Relaxed crystal structures

Zn2Si2SbP3 (C2), relaxed in r2SCAN:
{"group": "C2", "cell": {"a": 12.058, "b": 5.529, "c": 5.571, "beta": 116.54}, "sites": [["Zn", "4c", 0.1341, 0, 0.8624], ["Si", "4c", 0.1311, 0.5387, 0.3977], ["Sb", "2a", 0, 0.2765, 0], ["P", "2b", 0, 0.7592, 0.5], ["P", "4c", 0.2499, 0.7751, 0.2693]]}
